Orthorhombic Zr2Ti2Fe2As3 from first principles

This crystal was modelled from Ti4Fe2As3 (Amm2; itself a constructed crystal) by replacing 50% of the Ti by Zr in an ordered pattern, then rearranging the Ti and Zr atoms into a pattern of space group Ima2.

Method
The geometry is from r2SCAN (our DFT code, 500 eV cutoff) under symmetry constraints. Single-point runs followed with the hybrid HSE06 (our DFT code). Values from PBEsol (our DFT code) and the machine-learned potential SevenNet-l3i5 follow a separate relaxation.

Computing times, on virtual CPUs of a shared AMD EPYC server
Method | k-points | One run
r2SCAN (our DFT code) | 5×5×5 | 2.5 min on 1 CPU
r2SCAN (GPAW) | 5×5×5 | not given
PBEsol (our DFT code) | 5×5×5 | 77 s on 2 CPUs
r2SCAN+rVV10 (our DFT code) | 5×5×5 | 1.7 min on 1 CPU
HSE06 (our DFT code) | 5×5×5 | 2.4 min on 12 CPUs
SevenNet-l3i5 | n/a | under 1 s on 1 CPU
PBEsol+DMFT (w2dynamics) | 6×6×6 | not given
One run is the wall time to compute the 18-atom cell from scratch, at fixed geometry with those k-points, plus any analysis of its bands, orbitals and charges, which differs between methods. DMFT's k-points and times are for primitive cells, which can have fewer atoms, and one run covers its bands and all the iterations of its loop.

The properties listed below are for a state with no moment on Fe. HSE06 tends to make a metal's bands too wide and its moments too large, so a GGA is often nearer to measurement. The density of states is a broadened average over interpolated bands, and can be 20% or more from the value at the Fermi level itself.

Properties
Property | r2SCAN | HSE06 | PBEsol | SevenNet-l3i5
Formation energy (eV/atom) | −0.663 | n/a | −0.801 | −0.759
Volume per atom (Å³) | 15.42 | n/a | 15.04 | 15.82
Density of states within 0.4 eV of E_F (states/eV per atom) | 0.60 | 0.34 | 0.66 | n/a

It has no band gap in r2SCAN, and the states at the Fermi level are mainly Fe d and Ti d. It has none in HSE06 either. Dynamical mean-field theory (PBEsol+DMFT in w2dynamics; U = 6.6 eV and J = 0.82 eV on Fe d; U = 3.7 eV and J = 0.57 eV on Ti d; a static U of 2 eV on As p) describes the paramagnet at 600 K. Such results depend on U and J, and some true Mott insulators stay metals. The paramagnet is a Fermi liquid. It has a mass enhancement of 1.4 and no large unscreened d moment.

Stability
In r2SCAN another ordering, of space group Imm2, lies 139 meV/atom lower.

Structure
The crystal is orthorhombic, Ima2 (No. 46), with a = 7.148 Å, b = 11.321 Å, c = 6.859 Å. Its sites are Ti 4b (1/4, 0.0024, 0.252), 4b (1/4, 0.2908, 0.119); Zr 4a (0, 0, 0.608), 4b (1/4, 0.7242, 0.102); Fe 8c (0.050, 0.3763, 0.468); As 4b (1/4, 0.5430, 0.389), 8c (0.014, 0.1684, 0.329).